Relaxed point defects in MgHg3S4 (I-42m)

Each is one defect in a periodic cell, named by the atoms that it adds and removes. Nearby atoms may have rearranged, and its site needn't be the most stable one. Unless it was free, the lattice is the bulk crystal's, which may come from another functional.

One S vacancy (Hg18Mg6S23, charge +2), relaxed in r2SCAN:
47
Lattice="2.9297 -8.7891 -5.855 2.9297 8.7891 -5.855 8.7891 -2.9297 5.855" pbc="T T T"
Hg 5.861 -2.943 -8.879
Hg 9.16 -0.338 -8.391
Hg 5.528 3.29 -8.405
S 4.339 -4.355 -7.306
S 7.333 -1.564 -7.262
S 4.331 1.467 -7.26
Hg 6.241 -5.494 -6.205
Mg 2.979 -2.909 -5.879
Mg 8.776 2.911 -5.871
Mg 8.798 -2.932 -5.815
Hg 5.911 0.028 -5.795
Hg 11.723 -0.023 -5.771
Hg 5.813 5.826 -5.768
S 4.342 -1.484 -4.468
S 7.402 -4.318 -4.366
S 13.195 -4.338 -4.42
S 10.173 -1.48 -4.426
S 7.419 1.508 -4.431
S 4.342 4.277 -4.427
Hg 2.896 0.023 -2.984
Hg 8.881 -5.885 -2.946
Hg 11.636 -2.908 -2.94
Hg 5.827 -2.834 -2.948
Hg 5.94 2.911 -2.93
Hg 8.792 0.018 -2.841
S 10.256 -10.266 -1.462
S 1.461 -1.46 -1.457
S 7.332 -7.239 -1.4
S 10.316 -4.454 -1.413
S 4.484 -4.392 -1.401
S 7.258 -1.409 -1.405
S 4.436 1.39 -1.447
S 10.343 1.445 -1.418
S 7.275 4.465 -1.41
Mg 11.361 5.5 -0.394
Hg 8.769 -2.952 -0.04
Mg 5.861 0.018 -0.005
Mg 11.691 -0.027 -0.003
Hg 8.758 2.895 -0.005
S 10.355 -7.277 1.375
S 7.26 -4.454 1.383
S 4.419 -1.397 1.385
S 10.278 -1.439 1.378
S 7.283 1.386 1.407
Hg 8.773 -5.859 2.849
Hg 5.847 -2.966 2.866
Hg 8.821 -0.039 2.884

One S vacancy (Hg18Mg6S23, charge -2), loosely relaxed in r2SCAN:
47
Lattice="2.9297 -8.7891 -5.855 2.9297 8.7891 -5.855 8.7891 -2.9297 5.855" pbc="T T T"
Hg 5.787 1.84 -9.796
Hg 5.952 -2.947 -8.545
S 7.509 -1.265 -7.466
S 4.363 1.598 -7.236
S 4.474 -4.475 -7.064
Mg 8.799 -2.755 -5.966
Hg 5.862 0.011 -5.944
Mg 2.981 -2.963 -5.783
Mg 14.403 -3.021 -5.85
Mg 2.92 2.941 -5.835
Hg 5.865 -6.137 -5.381
S 7.48 -4.176 -4.464
S 10.261 -1.485 -4.458
S 4.412 -1.509 -4.413
S 7.405 1.53 -4.444
S 4.309 4.382 -4.419
S 13.164 -4.486 -4.337
Hg 5.808 -8.09 -3.508
Hg 5.833 2.921 -2.966
Hg 8.74 -5.762 -2.886
Hg 2.989 -0.02 -2.871
Hg 8.804 -0.011 -2.935
Hg 5.827 -3.063 -2.819
Hg 11.77 -2.857 -2.845
S 4.341 -4.62 -1.557
S 10.22 -10.278 -1.433
S 7.263 -7.229 -1.399
S 10.37 -4.463 -1.366
S 7.314 -1.439 -1.399
S 4.498 1.422 -1.403
S 10.288 1.44 -1.398
S 7.25 4.473 -1.427
S 1.382 -1.349 -1.324
Hg 3.027 -3.067 -0.106
Mg 5.833 -5.794 -0.031
Mg 5.873 -0.04 -0.003
Hg 8.692 2.901 0.036
Hg 8.833 -8.588 0.088
Hg 8.825 -2.962 0.059
S 4.335 -1.384 1.342
S 10.406 -7.254 1.543
S 7.237 -4.421 1.453
S 10.318 -1.403 1.469
S 7.231 1.374 1.497
Hg 8.842 -5.843 2.929
Hg 5.746 -2.813 2.87
Hg 8.855 0.04 3.035

One S vacancy (Hg18Mg6S23, charge -1, atomic moments summing to 0.6 μB), relaxed in r2SCAN:
47
Lattice="2.9297 -8.7891 -5.855 2.9297 8.7891 -5.855 8.7891 -2.9297 5.855" pbc="T T T"
Hg 5.939 -2.958 -8.584
S 7.489 -1.296 -7.445
S 4.433 1.595 -7.334
S 4.472 -4.482 -7.091
Mg 14.466 -2.983 -5.864
Mg 8.756 -2.814 -5.944
Hg 5.85 0.003 -5.924
Mg 2.976 2.93 -5.892
Mg 2.98 -2.982 -5.812
Hg 5.827 -6.16 -5.419
S 7.407 -4.25 -4.455
S 10.207 -1.506 -4.452
S 4.397 -1.518 -4.428
S 7.365 1.537 -4.432
S 4.32 4.357 -4.419
S 13.228 -4.398 -4.34
Hg 3.151 -6.62 -3.708
Hg 5.684 -8.226 -3.429
Hg 8.782 -5.77 -2.898
Hg 11.736 -2.848 -2.854
Hg 2.966 -0.03 -2.91
Hg 8.776 0.006 -2.937
Hg 5.815 2.914 -2.904
Hg 5.822 -3.022 -2.804
S 4.325 -4.601 -1.553
S 7.215 -7.221 -1.458
S 10.266 -10.252 -1.407
S 10.364 -4.456 -1.367
S 7.291 -1.426 -1.388
S 4.437 1.403 -1.362
S 10.301 1.426 -1.408
S 7.257 4.466 -1.408
S 1.393 -1.364 -1.348
Hg 3 -3.048 -0.072
Hg 8.728 -8.642 0.024
Mg 5.814 -5.798 -0.024
Mg 5.868 -0.022 0.028
Hg 8.764 2.937 0.039
Hg 8.809 -2.944 0.058
S 4.327 -1.359 1.394
S 10.352 -1.4 1.421
S 10.384 -7.337 1.471
S 7.25 -4.433 1.455
S 7.273 1.402 1.474
Hg 8.85 -5.89 2.922
Hg 5.773 -2.839 2.906
Hg 8.878 0.037 2.98

One interstitial S atom (Hg18Mg6S25, charge -2), loosely relaxed in r2SCAN:
49
Lattice="2.9297 -8.7891 -5.855 2.9297 8.7891 -5.855 8.7891 -2.9297 5.855" pbc="T T T"
Hg 8.816 -0.116 -8.506
S 7.398 -1.751 -7.258
S 4.383 1.475 -7.257
S 3.761 -5.526 -6.641
Hg 5.773 -0.289 -6.038
Mg 8.711 2.914 -5.839
Hg 6.06 -5.796 -5.737
Mg 8.811 -2.967 -5.744
Hg 11.724 -0.102 -5.743
S 13.597 -3.968 -5.011
S 4.49 4.313 -4.641
S 4.271 -1.649 -4.468
S 7.356 1.339 -4.545
S 7.423 -4.333 -4.283
S 10.287 -1.678 -4.285
S 4.521 -7.495 -4.224
Hg 2.926 5.589 -3.326
Hg 2.902 0.065 -3.169
Hg 3.02 -5.937 -2.963
Hg 12.073 -3.153 -3.026
Hg 5.928 2.753 -3.048
Hg 5.796 -2.918 -2.871
Hg 8.862 -0.022 -2.942
Hg 8.533 5.833 -2.863
Hg 8.929 -5.883 -2.736
S 12.63 -5.514 -2.241
S 10.006 -10.117 -1.742
S 1.362 -1.163 -1.565
S 4.396 1.42 -1.508
S 4.378 -4.401 -1.353
S 7.191 -1.316 -1.424
S 10.263 1.447 -1.409
S 7.083 4.368 -1.436
S 7.277 -7.274 -1.295
S 10.072 -4.439 -1.074
Mg 11.861 -10.985 -0.349
Hg 2.879 -2.616 -0.167
Mg 11.685 -6.12 -0.069
Mg 11.718 -0.009 -0.105
Mg 5.806 0.103 -0.02
Hg 8.951 3.28 -0.001
Hg 8.511 -2.908 0.06
S 7.237 1.645 1.242
S 10.233 -1.309 1.307
S 4.401 -1.319 1.369
S 7.069 -4.463 1.517
S 10.231 -7.31 1.568
Hg 8.816 0.361 2.71
Hg 8.746 -5.783 2.947

One interstitial S atom (Hg18Mg6S25, charge -1, atomic moments summing to 0.7 μB), relaxed in r2SCAN:
49
Lattice="2.9297 -8.7891 -5.855 2.9297 8.7891 -5.855 8.7891 -2.9297 5.855" pbc="T T T"
Hg 6.075 -2.853 -8.995
Hg 8.909 -0.083 -8.584
S 4.282 1.53 -7.31
S 7.343 -1.557 -7.216
S 3.864 -5.508 -6.367
Hg 5.767 0.029 -5.91
Hg 6.219 -5.832 -5.767
Mg 8.801 -2.906 -5.826
Hg 11.762 -0.033 -5.758
S 13.365 -4.011 -4.698
S 4.418 4.349 -4.58
S 4.289 -1.582 -4.545
S 7.38 1.481 -4.51
S 10.222 -1.545 -4.391
S 7.497 -4.303 -4.319
S 4.473 -7.49 -4.205
Hg 2.851 -0.048 -3.073
Hg 2.935 -5.901 -3.004
Hg 5.791 -2.929 -2.991
Hg 5.917 2.911 -3.009
Hg 11.784 -3.151 -2.922
Hg 8.846 0.016 -2.932
Hg 11.614 3.009 -2.891
Hg 8.657 5.854 -2.94
Hg 8.941 -5.939 -2.817
S 12.575 -6.31 -2.407
S 10.122 -10.162 -1.654
S 4.406 1.4 -1.582
S 7.188 -1.352 -1.501
S 1.311 -1.237 -1.451
S 4.39 -4.4 -1.445
S 10.218 1.495 -1.378
S 7.183 4.451 -1.439
S 7.314 -7.233 -1.33
S 10.236 -4.368 -1.289
Mg 11.8 -11.188 -0.169
Mg 11.749 -6.076 -0.091
Hg 8.613 -2.883 -0.07
Hg 2.883 -2.772 -0.144
Mg 5.756 0.03 -0.107
Mg 11.683 0.045 -0.075
Mg 5.806 -5.818 -0.042
Hg 8.814 3.127 0.152
S 7.132 1.501 1.218
S 10.271 -1.393 1.302
S 7.173 -4.412 1.403
S 4.393 -1.368 1.351
S 10.215 -7.201 1.527
Hg 8.847 0.104 2.729

One interstitial Mg atom (Hg18Mg7S24, charge +2), loosely relaxed in r2SCAN:
49
Lattice="2.9297 -8.7891 -5.855 2.9297 8.7891 -5.855 8.7891 -2.9297 5.855" pbc="T T T"
Hg 5.873 -2.913 -8.811
Hg 8.523 -0.001 -8.848
S 4.385 -4.33 -7.272
S 7.36 -1.529 -7.268
S 4.383 1.533 -7.287
Hg 5.795 5.733 -5.967
Hg 5.917 -5.911 -5.921
Mg 8.809 -2.932 -5.906
Mg 2.962 2.915 -5.868
Hg 5.847 0.011 -5.844
Hg 11.772 -0.034 -5.474
S 4.295 -7.318 -4.519
S 7.346 -4.322 -4.526
S 4.339 -1.538 -4.496
S 7.432 1.501 -4.505
S 13.235 -4.321 -4.441
S 10.186 -1.588 -4.407
S 4.352 4.339 -4.437
Hg 8.818 -5.596 -2.994
Hg 5.854 -2.901 -3
Hg 2.951 -0.08 -2.958
Hg 8.777 0.002 -2.952
Hg 5.88 2.858 -3.022
Hg 8.768 5.555 -2.986
Hg 3.008 -5.842 -2.857
Hg 11.758 -2.94 -2.863
Mg 8.805 -8.811 -2.848
Hg 11.755 2.919 -2.835
S 10.231 -10.248 -1.509
S 7.387 -7.378 -1.506
S 7.284 -1.442 -1.478
S 4.446 1.391 -1.499
S 4.548 -4.432 -1.401
S 10.314 -4.429 -1.391
S 1.43 -1.381 -1.373
S 10.3 1.369 -1.415
S 7.238 4.352 -1.408
Mg 5.949 -5.935 -0.068
Mg 5.863 -0.019 -0.139
Hg 8.914 2.991 -0.079
Mg 11.658 -11.682 -0.043
Mg 11.718 -5.882 -0.039
Hg 8.731 -2.909 -0.015
S 10.354 -1.49 1.347
S 7.347 -4.542 1.378
S 10.371 -7.235 1.481
S 4.518 -1.373 1.472
S 7.22 1.332 1.46
Hg 9.092 0.008 2.857

One interstitial Hg atom (Hg19Mg6S24, charge +2), loosely relaxed in r2SCAN:
49
Lattice="2.9297 -8.7891 -5.855 2.9297 8.7891 -5.855 8.7891 -2.9297 5.855" pbc="T T T"
Hg 8.761 0.051 -8.757
Hg 5.999 -3.28 -8.686
S 7.336 -1.542 -7.366
S 4.325 -4.38 -7.204
S 4.499 1.467 -7.218
Mg 8.722 -2.9 -5.935
Hg 5.867 5.74 -5.864
Mg 3.054 -8.776 -5.787
Hg 5.93 -5.859 -5.786
Mg 2.928 -2.951 -5.804
Hg 5.891 -0.164 -5.824
Hg 11.733 -0.001 -5.794
Mg 3.049 2.78 -5.826
S 10.312 -1.707 -4.503
S 7.494 1.373 -4.49
S 4.381 -7.307 -4.413
S 7.372 -4.269 -4.443
S 4.308 -1.52 -4.392
S 4.434 4.203 -4.427
S 13.44 -4.321 -4.261
Hg 8.832 -0.269 -3.08
Hg 5.886 2.56 -3.031
Hg 2.926 -5.826 -2.917
Hg 5.792 -2.917 -2.878
Hg 2.891 0.016 -2.914
Hg 8.652 -5.609 -2.79
Hg 11.795 -2.902 -2.73
S 10.541 1.17 -1.603
S 7.109 4.503 -1.634
S 7.348 -7.316 -1.436
S 4.489 -4.5 -1.398
S 10.333 -4.436 -1.354
S 1.455 -1.44 -1.358
S 7.286 -1.419 -1.407
S 4.431 1.394 -1.385
S 10.242 -10.465 -1.332
Mg 5.909 -5.93 -0.029
Mg 5.781 -0.082 -0.002
Hg 8.839 1.358 0.01
Hg 8.816 4.329 -0.016
Hg 8.807 -2.899 0.052
S 7.251 -4.457 1.393
S 4.317 -1.407 1.375
S 10.282 -7.275 1.453
S 10.274 -1.37 1.474
S 7.111 1.263 1.598
Hg 5.856 -2.803 2.725
Hg 8.892 -5.642 2.848
Hg 8.73 -0.102 3.201

S in place of one Mg atom (Hg18Mg5S25, charge +2), loosely relaxed in r2SCAN:
48
Lattice="2.9297 -8.7891 -5.855 2.9297 8.7891 -5.855 8.7891 -2.9297 5.855" pbc="T T T"
S 5.71 -0.145 -11.392
Hg 6.065 -3.017 -8.695
Hg 9.056 -0.331 -8.612
Hg 5.523 3.116 -8.627
S 4.321 -4.321 -7.34
S 7.368 -1.491 -7.189
S 4.33 1.495 -7.18
Hg 6.143 -5.558 -6.178
Mg 2.979 -2.893 -5.874
Mg 8.769 2.903 -5.893
Mg 8.813 -2.924 -5.792
Hg 5.874 0.018 -5.699
S 10.21 -1.442 -4.456
S 4.382 4.344 -4.458
S 3.923 -7.8 -4.43
S 7.373 -4.316 -4.4
S 13.288 -4.27 -4.363
S 4.32 -1.495 -4.415
S 7.413 1.53 -4.413
Hg 8.813 -5.911 -2.997
Hg 5.831 -2.872 -2.909
Hg 2.857 0.005 -2.891
Hg 8.785 0.014 -2.862
Hg 5.905 2.933 -2.933
Hg 11.477 -2.71 -2.741
S 10.212 -10.199 -1.48
S 7.227 -7.244 -1.506
S 4.466 -4.53 -1.519
S 10.292 -4.487 -1.441
S 1.483 -1.523 -1.435
S 7.273 -1.412 -1.408
S 4.452 1.405 -1.439
S 10.367 1.435 -1.436
S 7.269 4.526 -1.445
Hg 8.74 2.91 -0.217
Hg 8.762 -8.721 -0.073
Hg 3.003 -3.007 -0.087
Hg 8.775 -2.96 -0.019
Mg 5.907 0.051 0.001
Mg 11.686 0.019 0.052
S 10.305 -7.246 1.332
S 4.473 -1.436 1.317
S 7.254 -4.471 1.367
S 10.292 -1.446 1.395
S 7.354 1.464 1.373
Hg 8.799 -5.797 2.872
Hg 5.936 -2.916 2.878
Hg 8.787 -0.064 2.883

S in place of one Mg atom (Hg18Mg5S25, charge +4), loosely relaxed in r2SCAN:
48
Lattice="2.9297 -8.7891 -5.855 2.9297 8.7891 -5.855 8.7891 -2.9297 5.855" pbc="T T T"
Hg 6.038 -2.891 -8.772
Hg 8.978 -0.307 -8.572
Hg 5.562 3.138 -8.561
S 4.332 -4.238 -7.316
S 4.368 1.436 -7.258
S 7.278 -1.438 -7.186
Hg 6.054 -5.597 -6.145
Mg 2.934 2.842 -5.855
Mg 8.731 -2.903 -5.844
Hg 5.795 0.034 -5.61
Hg 11.476 0.368 -5.606
Hg 6.107 5.57 -5.54
S 4.071 -7.691 -4.72
S 13.43 -4.208 -4.733
S 10.223 -1.487 -4.522
S 7.324 -4.302 -4.422
S 7.413 1.552 -4.418
S 4.304 4.285 -4.414
S 4.22 -1.468 -4.337
Hg 8.798 -5.757 -2.96
Hg 5.85 -2.827 -2.952
Hg 11.743 -2.789 -3.026
Hg 8.8 5.548 -2.973
Hg 8.778 -0.041 -2.946
Hg 5.821 2.81 -2.901
Hg 11.509 2.932 -2.948
Hg 2.843 0.05 -2.808
S 10.406 -4.407 -1.562
S 7.256 -7.224 -1.532
S 4.45 -4.422 -1.487
S 7.282 -1.4 -1.428
S 10.332 1.363 -1.406
S 7.202 4.452 -1.408
S 4.416 1.358 -1.333
S 10.549 -10.611 -1.196
S 1.191 -1.323 -1.138
Hg 8.563 2.703 -0.266
Hg 8.881 -2.92 -0.201
Mg 5.835 -5.859 -0.071
Mg 11.715 -5.765 -0.024
Mg 5.895 -0.044 0.04
S 7.347 -4.429 1.282
S 10.319 -7.162 1.435
S 10.296 -1.497 1.408
S 4.537 -1.473 1.488
S 7.246 1.413 1.462
Hg 9.082 0.221 2.672
S 8.78 -2.941 5.832

S in place of one Mg atom (Hg18Mg5S25, charge -2), relaxed in r2SCAN:
48
Lattice="2.9297 -8.7891 -5.855 2.9297 8.7891 -5.855 8.7891 -2.9297 5.855" pbc="T T T"
Hg 8.773 -0.327 -8.858
Hg 5.449 -3.013 -8.816
Hg 5.282 2.917 -8.766
S 7.312 -1.649 -7.333
S 4.383 -4.546 -7.175
S 4.152 1.393 -7.123
Hg 6.403 -5.903 -6.055
Mg 2.95 -3.036 -5.852
Mg 8.887 -2.87 -5.907
Hg 5.945 -0.017 -5.91
S 3.351 -7.199 -4.8
S 13.3 -4.329 -4.564
S 4.379 -1.573 -4.504
S 10.273 -1.475 -4.474
S 7.438 1.478 -4.501
S 4.249 4.373 -4.464
S 7.549 -4.237 -4.431
S 5.221 -6.915 -4.025
Hg 11.754 -3.062 -3.066
Hg 5.912 3.028 -3.14
Hg 5.77 -3.096 -2.952
Hg 8.781 -5.933 -2.906
Hg 2.829 -0.259 -2.939
Hg 8.819 -0.084 -2.911
Hg 11.564 3.208 -2.796
S 4.612 1.271 -1.691
S 4.287 -4.578 -1.522
S 7.266 -1.526 -1.48
S 7.257 4.401 -1.458
S 7.273 -7.334 -1.436
S 10.354 -4.514 -1.433
S 10.248 1.418 -1.418
S 10.224 -10.46 -1.342
S 1.273 -1.251 -1.29
Hg 2.748 -2.986 -0.278
Hg 8.926 -8.719 -0.101
Mg 5.837 -5.883 -0.12
Mg 5.888 -0.064 -0.076
Hg 8.809 -3.02 -0.006
Mg 11.604 0.002 0.051
Hg 8.754 2.945 0.122
S 4.416 -1.545 1.201
S 7.134 -4.416 1.343
S 10.082 -7.017 1.443
S 10.256 -1.472 1.444
S 7.256 1.306 1.425
Hg 5.795 -2.787 2.917
Hg 8.685 -0.22 3.056

S in place of one Mg atom (Hg18Mg5S25, charge +1, atomic moments summing to 0.7 μB), loosely relaxed in r2SCAN:
48
Lattice="2.9297 -8.7891 -5.855 2.9297 8.7891 -5.855 8.7891 -2.9297 5.855" pbc="T T T"
S 5.644 -0.18 -11.044
Hg 8.947 -0.288 -8.726
Hg 5.584 3.071 -8.711
Hg 6.061 -3.072 -8.631
S 4.314 -4.4 -7.302
S 4.319 1.546 -7.15
S 7.413 -1.541 -7.15
Hg 6.188 -5.591 -6.164
Mg 2.972 -2.939 -5.872
Hg 5.89 0.026 -5.79
Mg 2.911 3.006 -5.791
Mg 8.859 -2.928 -5.745
S 4.354 -1.511 -4.478
S 4.417 4.382 -4.454
S 7.389 -4.326 -4.384
S 10.246 -1.429 -4.431
S 7.422 1.521 -4.432
S 3.933 -7.788 -4.145
S 13.206 -4.343 -4.08
Hg 2.862 -0.028 -2.981
Hg 5.955 2.962 -2.95
Hg 8.802 -5.933 -2.938
Hg 5.808 -2.875 -2.912
Hg 8.82 0.041 -2.862
Hg 11.481 -2.718 -2.689
S 10.301 -10.27 -1.545
S 7.21 -7.297 -1.504
S 4.443 -4.515 -1.511
S 1.428 -1.42 -1.52
S 4.467 1.404 -1.504
S 10.268 -4.498 -1.394
S 7.274 -1.395 -1.432
S 10.391 1.485 -1.442
S 7.298 4.555 -1.443
Hg 8.816 -8.828 -0.197
Hg 2.903 -2.918 -0.211
Hg 8.767 2.941 -0.216
Mg 5.838 -5.891 -0.065
Hg 8.741 -2.944 0.007
Mg 5.891 0.062 -0.029
S 10.273 -7.292 1.293
S 7.222 -4.477 1.347
S 4.444 -1.429 1.263
S 7.325 1.499 1.339
S 10.297 -1.415 1.352
Hg 8.863 -5.771 2.808
Hg 5.924 -2.843 2.824
Hg 8.74 -0.054 2.82

S in place of one Mg atom (Hg18Mg5S25, charge +3, atomic moments summing to 0.7 μB), loosely relaxed in r2SCAN:
48
Lattice="2.9297 -8.7891 -5.855 2.9297 8.7891 -5.855 8.7891 -2.9297 5.855" pbc="T T T"
Hg 5.904 -2.818 -8.905
Hg 9.068 -0.402 -8.512
Hg 5.548 3.163 -8.542
S 4.36 -4.267 -7.313
S 7.292 -1.513 -7.227
S 4.326 1.47 -7.247
Hg 6.143 -5.587 -6.194
Mg 8.736 -2.924 -5.82
Hg 5.887 0.083 -5.732
Hg 5.953 5.765 -5.749
Hg 11.444 0.272 -5.562
S 3.971 -7.563 -4.743
S 13.141 -4.315 -4.503
S 4.329 -1.485 -4.465
S 7.363 -4.355 -4.398
S 10.168 -1.512 -4.431
S 7.42 1.553 -4.411
S 4.328 4.332 -4.429
Hg 5.836 -2.871 -2.986
Hg 8.766 5.538 -2.966
Hg 8.844 -5.829 -2.927
Hg 11.692 -2.897 -2.93
Hg 2.916 -0.047 -2.91
Hg 8.768 0.007 -2.864
Hg 5.856 2.912 -2.94
S 7.253 -7.259 -1.495
S 4.457 -4.432 -1.478
S 10.302 -4.414 -1.438
S 1.493 -1.489 -1.393
S 7.232 -1.407 -1.436
S 4.447 1.366 -1.42
S 10.334 1.412 -1.421
S 7.221 4.432 -1.362
S 10.445 -10.476 -1.246
Mg 5.831 -5.867 -0.055
Hg 8.745 -2.892 -0.078
Hg 8.721 2.82 -0.072
S 11.637 -11.568 -0.046
Mg 11.728 -5.802 -0.04
Mg 5.88 -0.001 0.022
Mg 11.71 -0.02 0.006
S 7.331 -4.497 1.345
S 10.323 -7.218 1.383
S 10.325 -1.493 1.391
S 4.556 -1.484 1.455
S 7.274 1.383 1.468
Hg 9.07 0.145 2.732
Hg 8.774 -5.805 2.964

S in place of one Mg atom (Hg18Mg5S25, charge -1, atomic moments summing to 0.7 μB), loosely relaxed in r2SCAN:
48
Lattice="2.9297 -8.7891 -5.855 2.9297 8.7891 -5.855 8.7891 -2.9297 5.855" pbc="T T T"
Hg 5.609 -2.948 -8.905
Hg 8.802 -0.188 -8.622
Hg 5.587 3.03 -8.432
S 4.36 -4.447 -7.277
S 7.27 -1.623 -7.278
S 4.166 1.397 -7.172
Hg 6.275 -5.756 -6.174
Mg 8.791 -2.941 -5.88
Hg 5.82 -0.051 -5.82
S 4.963 -7.771 -4.887
S 3.208 -6.869 -4.854
S 13.329 -4.261 -4.586
S 4.275 -1.577 -4.459
S 10.193 -1.55 -4.453
S 7.422 1.434 -4.508
S 4.305 4.349 -4.483
S 7.414 -4.353 -4.424
Hg 11.756 -3.1 -3.06
Hg 5.959 2.995 -3.124
Hg 5.789 -2.96 -2.967
Hg 8.843 -5.95 -2.946
Hg 2.808 -0.121 -2.851
Hg 8.83 -0.061 -2.891
S 4.613 1.317 -1.65
S 7.255 -7.297 -1.453
S 7.273 -1.509 -1.45
S 10.259 -10.442 -1.375
S 10.318 -4.514 -1.427
S 4.395 -4.435 -1.385
S 10.263 1.415 -1.418
S 7.24 4.414 -1.443
S 1.233 -1.299 -1.346
Hg 8.818 -8.854 -0.066
Hg 2.77 -2.782 -0.076
Mg 5.888 -0.047 -0.058
Mg 11.697 -5.978 -0.004
Mg 5.847 -5.891 -0.047
Hg 8.804 -3.004 0.023
Mg 11.621 -0.004 0.036
Hg 8.816 2.998 0.077
S 4.45 -1.445 1.35
S 10.17 -7.232 1.437
S 7.21 -4.477 1.379
S 10.26 -1.451 1.439
S 7.294 1.352 1.378
Hg 5.852 -2.895 2.92
Hg 8.782 -5.75 2.991
Hg 8.664 -0.162 3.013

S in place of one Hg atom (Hg17Mg6S25, charge +2), loosely relaxed in r2SCAN:
48
Lattice="2.9297 -8.7891 -5.855 2.9297 8.7891 -5.855 8.7891 -2.9297 5.855" pbc="T T T"
Hg 5.792 -3.033 -8.748
S 5.926 2.638 -8.661
Hg 8.999 -0.196 -8.544
S 4.634 1.413 -7.4
S 4.214 -4.397 -7.292
S 7.374 -1.652 -7.253
Hg 6.01 -5.499 -6.011
Mg 3.072 2.937 -5.972
Mg 8.7 2.82 -5.904
Mg 8.853 -2.956 -5.804
Mg 14.542 -2.8 -5.788
Hg 6.086 -0.08 -5.734
Hg 5.38 6.141 -5.637
S 13.293 -4.406 -4.456
S 4.294 -1.415 -4.463
S 10.232 -1.406 -4.5
S 4.37 4.264 -4.391
S 7.455 -4.372 -4.336
S 7.424 1.487 -4.33
S 4.21 -7.364 -4.002
Hg 11.608 -3.033 -3.215
Hg 6.047 -2.651 -3.228
Hg 2.87 0.086 -2.909
Hg 8.746 5.838 -2.876
Hg 8.948 -5.976 -2.826
Hg 8.875 -0.06 -2.791
Hg 5.92 2.877 -2.825
S 4.131 -4.908 -1.686
S 10.329 -4.325 -1.473
S 10.249 -10.249 -1.428
S 7.308 -7.269 -1.393
S 7.199 -1.403 -1.393
S 1.267 -1.251 -1.438
S 10.412 1.436 -1.446
S 4.35 1.455 -1.356
S 7.308 4.408 -1.354
Mg 11.698 -5.759 -0.058
Hg 8.734 -2.959 0.004
Mg 5.773 0.018 0.013
Hg 8.848 2.839 -0.01
Hg 8.983 -8.605 0.101
S 7.092 -4.388 1.297
S 10.379 -1.417 1.255
S 10.316 -7.021 1.413
S 4.376 -1.471 1.372
S 7.277 1.372 1.385
Hg 8.675 -5.767 2.769
Hg 8.79 -0.162 2.793

S in place of one Hg atom (Hg17Mg6S25, charge +1, atomic moments summing to 0.7 μB), loosely relaxed in r2SCAN:
48
Lattice="2.9297 -8.7891 -5.855 2.9297 8.7891 -5.855 8.7891 -2.9297 5.855" pbc="T T T"
Hg 5.755 -2.913 -8.746
Hg 9.072 -0.318 -8.511
S 4.236 -4.356 -7.276
S 7.274 -1.504 -7.223
S 4.24 1.625 -7.248
Hg 6.061 -5.596 -6.114
Mg 8.784 -2.88 -5.866
Hg 5.685 0.155 -5.905
Mg 8.783 2.768 -5.921
Mg 2.905 -8.666 -5.785
Hg 11.835 0.055 -5.575
Hg 5.419 6.081 -5.609
S 4.274 -1.497 -4.471
S 7.371 1.445 -4.457
S 7.466 -4.359 -4.44
S 13.23 -4.262 -4.402
S 10.173 -1.499 -4.426
S 4.286 4.285 -4.361
S 4.678 -7.315 -4.336
Hg 6.001 -2.734 -3.192
S 3.529 -6.124 -3.102
Hg 2.907 0.032 -2.95
Hg 11.619 2.883 -2.969
Hg 8.838 -5.942 -2.893
Hg 8.8 -0.035 -2.851
Hg 6 2.911 -2.943
Hg 8.883 5.786 -2.873
Hg 11.714 -2.827 -2.846
S 4.548 -4.862 -1.924
S 10.278 -4.437 -1.453
S 4.445 1.42 -1.469
S 10.251 -10.264 -1.359
S 7.38 -7.371 -1.375
S 7.209 -1.459 -1.401
S 1.301 -1.304 -1.428
S 10.219 1.48 -1.373
S 7.252 4.483 -1.41
Mg 11.625 -5.845 0.004
Hg 8.765 -2.995 0.001
Mg 5.795 -0.012 -0.022
Mg 11.617 0.027 0.015
Hg 8.761 3.017 0.079
S 7.159 -4.482 1.329
S 4.438 -1.54 1.351
S 10.23 -1.434 1.406
S 7.243 1.389 1.365
S 10.328 -7.175 1.536
Hg 8.708 -0.057 2.891

Mg in place of one S atom (Hg18Mg7S23, charge +2), loosely relaxed in r2SCAN:
48
Lattice="2.9297 -8.7891 -5.855 2.9297 8.7891 -5.855 8.7891 -2.9297 5.855" pbc="T T T"
Hg 5.907 -3.222 -8.819
Mg 5.776 -0.079 -8.664
S 7.27 -1.445 -7.348
S 4.448 1.422 -7.339
S 4.335 -4.438 -7.249
Hg 6.265 -5.523 -6.064
Mg 8.775 -2.793 -5.887
Mg 3.026 2.901 -5.95
Mg 2.988 -2.976 -5.808
Hg 5.875 -0.02 -5.514
S 10.191 -1.399 -4.466
S 4.436 4.284 -4.504
S 7.463 -4.211 -4.356
S 7.461 1.546 -4.4
S 13.257 -4.293 -4.348
S 4.315 -1.552 -4.338
Hg 5.577 -8.095 -3.238
Hg 3.601 -6.107 -3.211
Hg 2.87 0.093 -2.956
Hg 8.769 -5.887 -2.863
Hg 5.955 2.942 -2.909
Hg 5.846 -2.886 -2.782
Hg 11.343 -2.84 -2.82
Hg 8.814 0.038 -2.808
S 10.264 -10.258 -1.512
S 1.46 -1.447 -1.488
S 7.276 -7.286 -1.385
S 4.454 -4.448 -1.366
S 4.461 1.426 -1.431
S 10.407 1.486 -1.414
S 7.287 4.549 -1.408
S 10.289 -4.507 -1.312
S 7.293 -1.373 -1.331
Mg 11.276 5.424 -0.496
Hg 8.611 2.773 -0.187
Hg 8.876 -8.718 0.013
Mg 5.941 -5.8 0.032
Hg 2.985 -2.871 0.017
Hg 8.71 -2.993 0.085
Mg 5.825 0.02 0.056
S 10.352 -1.397 1.305
S 7.271 1.436 1.448
S 10.574 -7.498 1.485
S 4.196 -1.151 1.477
S 7.266 -4.433 1.578
Hg 8.999 -5.993 2.769
Hg 5.68 -2.719 2.791
Hg 8.847 -0.07 2.819
